Relaxed surfaces of GdCo12B6 (R-3m)

Miller indices refer to the conventional cell with roughly a = 9.4 Å, c = 7.4 Å. A slab's termination, or an adsorbate's site, needn't be the most stable one. Unless it was free, the lattice is the bulk crystal's, which may come from another functional.

A (0001) slab (36 B, 72 Co and 6 Gd atoms, net moment 38.7 μB), relaxed in r2SCAN:
114
Lattice="9.3567 0 0 0 16.2063 0 0 0 22.7431" pbc="T T F"
Gd 0 -0.001 7.959
Co 1.232 4.692 8.021
Co 8.125 4.692 8.021
Co 0 6.83 8.029
Co 3.442 12.79 8.019
Co 5.914 12.79 8.019
Co 4.678 14.917 8.005
B 0 2.854 8.242
B 2.475 14.775 8.23
B 6.882 14.775 8.23
B 2.123 6.633 8.292
B 7.233 6.633 8.292
B 4.678 11.048 8.3
Co 3.042 0.326 8.896
Co 6.315 0.326 8.896
Co 1.808 2.471 8.896
Co 7.549 2.471 8.896
Co 3.462 5.303 8.904
Co 5.895 5.303 8.904
Co 1.645 8.453 8.912
Co 7.712 8.453 8.912
Co 2.863 10.557 8.916
Co 6.494 10.557 8.916
Co 1.233 13.408 8.898
Co 8.124 13.408 8.898
B 4.678 15.917 9.847
Co 0 3.956 9.943
B 2.098 4.202 9.851
B 7.259 4.202 9.851
B 0 7.822 9.852
B 2.591 12.29 9.854
B 6.765 12.29 9.854
Co 3.431 14.228 9.934
Co 5.926 14.228 9.934
Co 1.238 6.114 9.972
Co 8.119 6.114 9.972
Co 4.678 12.092 9.974
Gd 4.678 2.695 10.089
Gd 0 10.805 10.12
Co 3.409 7.374 10.288
Co 5.948 7.374 10.288
Co 4.678 9.561 10.293
Co 0 1.498 10.355
Co 1.296 15.456 10.358
Co 8.06 15.456 10.358
B 2.115 1.22 10.478
B 7.242 1.22 10.478
B 4.678 5.678 10.509
B 2.569 9.32 10.529
B 6.788 9.32 10.529
B 0 13.754 10.494
Co 3.437 0 11.372
Co 5.92 0 11.372
Co 1.726 2.979 11.37
Co 7.631 2.979 11.37
Co 2.973 5.136 11.368
Co 6.383 5.136 11.368
Co 1.247 8.103 11.372
Co 8.11 8.103 11.372
Co 2.973 11.07 11.375
Co 6.383 11.07 11.375
Co 1.726 13.228 11.373
Co 7.631 13.228 11.373
B 0 2.452 12.249
B 2.569 6.886 12.214
B 6.788 6.886 12.214
B 4.678 10.528 12.234
B 2.115 14.986 12.265
B 7.242 14.986 12.265
Co 1.296 0.75 12.386
Co 8.06 0.75 12.386
Co 4.678 6.646 12.45
Co 0 14.708 12.388
Co 3.409 8.832 12.455
Co 5.948 8.832 12.455
Gd 0 5.402 12.623
Gd 4.678 13.511 12.654
Co 3.431 1.978 12.809
Co 5.926 1.978 12.809
Co 4.678 4.114 12.769
Co 1.238 10.092 12.771
Co 8.119 10.092 12.771
Co 0 12.25 12.8
B 4.678 0.289 12.896
B 2.591 3.916 12.889
B 6.765 3.916 12.889
B 0 8.384 12.891
B 2.098 12.005 12.893
B 7.259 12.005 12.893
Co 1.233 2.799 13.845
Co 8.124 2.799 13.845
Co 2.863 5.649 13.827
Co 6.494 5.649 13.827
Co 1.645 7.753 13.832
Co 7.712 7.753 13.832
Co 3.462 10.903 13.839
Co 5.895 10.903 13.839
Co 1.808 13.736 13.848
Co 7.549 13.736 13.848
Co 3.042 15.88 13.847
Co 6.315 15.88 13.847
B 4.678 5.159 14.443
B 2.475 1.431 14.513
B 6.882 1.431 14.513
B 2.123 9.574 14.451
B 7.233 9.574 14.451
B 0 13.353 14.501
Co 4.678 1.289 14.738
Co 3.442 3.416 14.725
Co 5.914 3.416 14.725
Co 0 9.377 14.714
Co 1.232 11.514 14.722
Co 8.125 11.514 14.722
Gd 0 0.001 14.784

A (0001) slab with Cl added as an adsorbate (36 B, 1 Cl, 72 Co and 6 Gd atoms, net moment 37.5 μB), relaxed in r2SCAN with the first 63 atoms held:
115
Lattice="9.3567 0 0 0 16.2063 0 0 0 22.7431" pbc="T T F"
Gd 0 -0.001 6.709
Co 1.232 4.692 6.771
Co 8.125 4.692 6.771
Co 0 6.83 6.779
Co 3.442 12.79 6.769
Co 5.914 12.79 6.769
Co 4.678 14.917 6.755
B 0 2.854 6.992
B 2.123 6.633 7.042
B 7.233 6.633 7.042
B 4.678 11.048 7.05
B 2.475 14.775 6.98
B 6.882 14.775 6.98
Co 3.042 0.326 7.646
Co 6.315 0.326 7.646
Co 1.808 2.471 7.646
Co 7.549 2.471 7.646
Co 1.233 13.408 7.648
Co 8.124 13.408 7.648
Co 3.462 5.303 7.654
Co 5.895 5.303 7.654
Co 1.645 8.453 7.662
Co 7.712 8.453 7.662
Co 2.863 10.557 7.666
Co 6.494 10.557 7.666
B 2.098 4.202 8.601
B 7.259 4.202 8.601
B 0 7.822 8.602
B 2.591 12.29 8.604
B 6.765 12.29 8.604
B 4.678 15.917 8.597
Co 0 3.956 8.693
Co 1.238 6.114 8.722
Co 8.119 6.114 8.722
Co 4.678 12.092 8.724
Co 3.431 14.228 8.684
Co 5.926 14.228 8.684
Gd 4.678 2.695 8.839
Gd 0 10.805 8.87
Co 3.409 7.374 9.038
Co 5.948 7.374 9.038
Co 4.678 9.561 9.043
Co 0 1.498 9.105
Co 1.296 15.456 9.108
Co 8.06 15.456 9.108
B 2.115 1.22 9.228
B 7.242 1.22 9.228
B 0 13.754 9.244
B 4.678 5.678 9.259
B 2.569 9.32 9.279
B 6.788 9.32 9.279
Co 3.437 0 10.122
Co 5.92 0 10.122
Co 1.726 2.979 10.12
Co 7.631 2.979 10.12
Co 2.973 5.136 10.118
Co 6.383 5.136 10.118
Co 1.247 8.103 10.122
Co 8.11 8.103 10.122
Co 2.973 11.07 10.125
Co 6.383 11.07 10.125
Co 1.726 13.228 10.123
Co 7.631 13.228 10.123
B 9.354 2.45 10.998
B 2.57 6.885 10.957
B 6.788 6.885 10.959
B 4.681 10.528 10.976
B 2.114 14.987 11.011
B 7.268 15.002 11.043
Co 1.29 0.747 11.133
Co 8.064 0.755 11.134
Co 0.006 14.711 11.135
Co 4.678 6.64 11.201
Co 3.408 8.834 11.209
Co 5.947 8.829 11.204
Gd 9.351 5.396 11.372
Gd 4.668 13.505 11.372
Co 5.912 1.972 11.544
Co 4.665 4.117 11.522
Co 1.235 10.086 11.519
Co 8.118 10.084 11.513
Co 9.353 12.245 11.533
Co 3.416 1.975 11.552
B 2.575 3.919 11.645
B 6.747 3.915 11.63
B 0.002 8.372 11.644
B 2.101 11.997 11.633
B 7.264 11.996 11.649
B 4.668 0.289 11.655
Co 1.215 2.796 12.596
Co 8.116 2.813 12.59
Co 2.854 5.655 12.575
Co 6.498 5.654 12.574
Co 1.647 7.741 12.577
Co 7.709 7.751 12.58
Co 3.479 10.907 12.585
Co 5.905 10.895 12.582
Co 1.82 13.731 12.597
Co 7.566 13.709 12.613
Co 3.033 15.879 12.595
Co 6.298 15.906 12.612
B 6.821 1.508 13.231
B 4.67 5.176 13.183
B 2.146 9.554 13.182
B 7.249 9.573 13.218
B 0.038 13.259 13.226
B 2.449 1.423 13.251
Co 4.643 1.337 13.497
Co 3.419 3.423 13.472
Co 5.896 3.437 13.47
Co 0.008 9.357 13.462
Co 1.255 11.493 13.463
Co 8.164 11.461 13.484
Gd 9.261 16.152 13.559
Cl 6.914 14.795 14.498

A (0001) slab with Cl added as an adsorbate (36 B, 1 Cl, 72 Co and 6 Gd atoms, net moment 37.8 μB), relaxed in r2SCAN with the first 63 atoms held:
115
Lattice="9.3567 0 0 0 16.2063 0 0 0 22.7431" pbc="T T F"
Gd 0 -0.001 6.709
Co 1.232 4.692 6.771
Co 8.125 4.692 6.771
Co 0 6.83 6.779
Co 3.442 12.79 6.769
Co 5.914 12.79 6.769
Co 4.678 14.917 6.755
B 0 2.854 6.992
B 2.123 6.633 7.042
B 7.233 6.633 7.042
B 4.678 11.048 7.05
B 2.475 14.775 6.98
B 6.882 14.775 6.98
Co 3.042 0.326 7.646
Co 6.315 0.326 7.646
Co 1.808 2.471 7.646
Co 7.549 2.471 7.646
Co 1.233 13.408 7.648
Co 8.124 13.408 7.648
Co 3.462 5.303 7.654
Co 5.895 5.303 7.654
Co 1.645 8.453 7.662
Co 7.712 8.453 7.662
Co 2.863 10.557 7.666
Co 6.494 10.557 7.666
B 2.098 4.202 8.601
B 7.259 4.202 8.601
B 0 7.822 8.602
B 2.591 12.29 8.604
B 6.765 12.29 8.604
B 4.678 15.917 8.597
Co 0 3.956 8.693
Co 1.238 6.114 8.722
Co 8.119 6.114 8.722
Co 4.678 12.092 8.724
Co 3.431 14.228 8.684
Co 5.926 14.228 8.684
Gd 4.678 2.695 8.839
Gd 0 10.805 8.87
Co 3.409 7.374 9.038
Co 5.948 7.374 9.038
Co 4.678 9.561 9.043
Co 0 1.498 9.105
Co 1.296 15.456 9.108
Co 8.06 15.456 9.108
B 2.115 1.22 9.228
B 7.242 1.22 9.228
B 0 13.754 9.244
B 4.678 5.678 9.259
B 2.569 9.32 9.279
B 6.788 9.32 9.279
Co 3.437 0 10.122
Co 5.92 0 10.122
Co 1.726 2.979 10.12
Co 7.631 2.979 10.12
Co 2.973 5.136 10.118
Co 6.383 5.136 10.118
Co 1.247 8.103 10.122
Co 8.11 8.103 10.122
Co 2.973 11.07 10.125
Co 6.383 11.07 10.125
Co 1.726 13.228 10.123
Co 7.631 13.228 10.123
B 0.002 2.453 10.991
B 2.589 6.899 10.979
B 6.783 6.881 10.961
B 4.675 10.533 10.991
B 2.12 14.984 11.009
B 7.242 14.988 11.001
Co 1.295 0.742 11.122
Co 8.065 0.748 11.13
Co 0.003 14.707 11.136
Co 4.67 6.644 11.199
Co 3.402 8.834 11.206
Co 5.93 8.828 11.177
Gd 9.336 5.393 11.406
Gd 4.678 13.51 11.407
Co 4.68 4.118 11.524
Co 1.234 10.085 11.522
Co 8.096 10.102 11.528
Co 3.434 1.962 11.556
Co 5.929 1.975 11.56
B 2.624 3.883 11.621
B 6.775 3.912 11.636
B 9.337 8.425 11.628
B 2.088 12.005 11.629
Co 9.35 12.251 11.552
B 4.683 0.282 11.65
B 7.25 12.015 11.651
Co 1.26 2.753 12.583
Co 8.139 2.785 12.588
Co 2.881 5.606 12.578
Co 6.504 5.637 12.578
Co 1.616 7.8 12.585
Co 7.665 7.814 12.562
Co 3.457 10.929 12.596
Co 5.895 10.905 12.592
Co 1.812 13.742 12.597
Co 7.547 13.754 12.59
Co 3.039 15.879 12.594
Co 6.327 15.876 12.591
B 4.698 5.15 13.184
B 2.126 9.599 13.187
B 9.353 13.372 13.246
B 2.538 1.44 13.305
B 6.888 1.425 13.264
B 7.269 9.634 13.258
Gd 0.014 0.019 13.532
Co 4.697 1.27 13.494
Co 3.489 3.378 13.481
Co 5.943 3.413 13.474
Co 9.344 9.437 13.476
Co 1.239 11.543 13.47
Co 8.116 11.549 13.487
Cl 1.198 6.097 13.976

A (0001) slab with Cl added as an adsorbate (36 B, 1 Cl, 72 Co and 6 Gd atoms, net moment 37.1 μB), relaxed in r2SCAN with the first 63 atoms held:
115
Lattice="9.3567 0 0 0 16.2063 0 0 0 22.7431" pbc="T T F"
Gd 0 -0.001 6.709
Co 1.232 4.692 6.771
Co 8.125 4.692 6.771
Co 0 6.83 6.779
Co 3.442 12.79 6.769
Co 5.914 12.79 6.769
Co 4.678 14.917 6.755
B 0 2.854 6.992
B 2.123 6.633 7.042
B 7.233 6.633 7.042
B 4.678 11.048 7.05
B 2.475 14.775 6.98
B 6.882 14.775 6.98
Co 3.042 0.326 7.646
Co 6.315 0.326 7.646
Co 1.808 2.471 7.646
Co 7.549 2.471 7.646
Co 1.233 13.408 7.648
Co 8.124 13.408 7.648
Co 3.462 5.303 7.654
Co 5.895 5.303 7.654
Co 1.645 8.453 7.662
Co 7.712 8.453 7.662
Co 2.863 10.557 7.666
Co 6.494 10.557 7.666
B 2.098 4.202 8.601
B 7.259 4.202 8.601
B 0 7.822 8.602
B 2.591 12.29 8.604
B 6.765 12.29 8.604
B 4.678 15.917 8.597
Co 0 3.956 8.693
Co 1.238 6.114 8.722
Co 8.119 6.114 8.722
Co 4.678 12.092 8.724
Co 3.431 14.228 8.684
Co 5.926 14.228 8.684
Gd 4.678 2.695 8.839
Gd 0 10.805 8.87
Co 3.409 7.374 9.038
Co 5.948 7.374 9.038
Co 4.678 9.561 9.043
Co 0 1.498 9.105
Co 1.296 15.456 9.108
Co 8.06 15.456 9.108
B 2.115 1.22 9.228
B 7.242 1.22 9.228
B 0 13.754 9.244
B 4.678 5.678 9.259
B 2.569 9.32 9.279
B 6.788 9.32 9.279
Co 3.437 0 10.122
Co 5.92 0 10.122
Co 1.726 2.979 10.12
Co 7.631 2.979 10.12
Co 2.973 5.136 10.118
Co 6.383 5.136 10.118
Co 1.247 8.103 10.122
Co 8.11 8.103 10.122
Co 2.973 11.07 10.125
Co 6.383 11.07 10.125
Co 1.726 13.228 10.123
Co 7.631 13.228 10.123
B 0.002 2.452 11.004
B 2.566 6.884 10.963
B 6.784 6.886 10.954
B 4.679 10.527 10.977
B 2.093 14.999 11.019
B 7.242 14.986 11.013
Co 8.071 0.749 11.123
Co 1.299 0.752 11.14
Co 0.002 14.71 11.137
Co 4.677 6.641 11.206
Co 3.418 8.82 11.184
Co 5.945 8.828 11.204
Gd 0.004 5.398 11.379
Co 4.681 4.116 11.523
Co 1.236 10.081 11.526
Co 8.117 10.092 11.521
Co 0.005 12.261 11.547
Gd 4.686 13.499 11.451
B 4.687 0.319 11.634
Co 3.432 1.97 11.557
Co 5.937 1.981 11.558
B 2.6 3.915 11.628
B 6.77 3.919 11.641
B 9.353 8.378 11.645
B 2.076 11.98 11.631
B 7.253 12.004 11.635
Co 1.239 2.816 12.601
Co 8.125 2.795 12.595
Co 2.848 5.65 12.578
Co 6.503 5.654 12.571
Co 7.705 7.746 12.573
Co 1.648 7.765 12.582
Co 3.427 10.847 12.571
Co 5.889 10.904 12.58
Co 1.794 13.707 12.602
Co 7.541 13.735 12.598
Co 3.065 15.899 12.596
Co 6.338 15.915 12.586
B 4.679 5.196 13.169
B 7.208 9.558 13.184
B 9.342 13.327 13.249
B 2.487 1.446 13.252
B 6.843 1.471 13.305
B 2.051 9.592 13.265
Gd 9.346 0.001 13.513
Co 4.69 1.343 13.509
Co 3.443 3.433 13.471
Co 5.922 3.441 13.476
Co 9.329 9.365 13.468
Co 1.178 11.482 13.49
Co 8.098 11.513 13.466
Cl 3.44 14.219 14.027
